Relaxed crystal structures

TiNbN2 (P4/mmm), relaxed in r2SCAN+rVV10:
{"group": "P4/mmm", "cell": {"a": 3.06, "c": 4.316}, "sites": [["Ti", "1a", 0, 0, 0], ["Nb", "1d", 0.5, 0.5, 0.5], ["N", "1b", 0, 0, 0.5], ["N", "1c", 0.5, 0.5, 0]]}

ZrTaN2 (P4/mmm), relaxed in r2SCAN+rVV10:
{"group": "P4/mmm", "cell": {"a": 3.165, "c": 4.477}, "sites": [["Zr", "1a", 0, 0, 0], ["Ta", "1d", 0.5, 0.5, 0.5], ["N", "1b", 0, 0, 0.5], ["N", "1c", 0.5, 0.5, 0]]}

TiTaN2 (P4/mmm), relaxed in r2SCAN+rVV10:
{"group": "P4/mmm", "cell": {"a": 3.055, "c": 4.302}, "sites": [["Ti", "1a", 0, 0, 0], ["Ta", "1d", 0.5, 0.5, 0.5], ["N", "1b", 0, 0, 0.5], ["N", "1c", 0.5, 0.5, 0]]}

HfTaN2 (P4/mmm), relaxed in r2SCAN+rVV10:
{"group": "P4/mmm", "cell": {"a": 3.144, "c": 4.454}, "sites": [["Hf", "1a", 0, 0, 0], ["Ta", "1d", 0.5, 0.5, 0.5], ["N", "1b", 0, 0, 0.5], ["N", "1c", 0.5, 0.5, 0]]}

HfNbN2 (P4/mmm), relaxed in r2SCAN+rVV10:
{"group": "P4/mmm", "cell": {"a": 3.15, "c": 4.475}, "sites": [["Hf", "1a", 0, 0, 0], ["Nb", "1d", 0.5, 0.5, 0.5], ["N", "1b", 0, 0, 0.5], ["N", "1c", 0.5, 0.5, 0]]}

ZrNbN2 (P4/mmm), relaxed in r2SCAN+rVV10:
{"group": "P4/mmm", "cell": {"a": 3.172, "c": 4.497}, "sites": [["Zr", "1a", 0, 0, 0], ["Nb", "1d", 0.5, 0.5, 0.5], ["N", "1b", 0, 0, 0.5], ["N", "1c", 0.5, 0.5, 0]]}

ScNbN2 (P4/mmm), relaxed in r2SCAN+rVV10:
{"group": "P4/mmm", "cell": {"a": 3.134, "c": 4.403}, "sites": [["Sc", "1a", 0, 0, 0], ["Nb", "1d", 0.5, 0.5, 0.5], ["N", "1b", 0, 0, 0.5], ["N", "1c", 0.5, 0.5, 0]]}
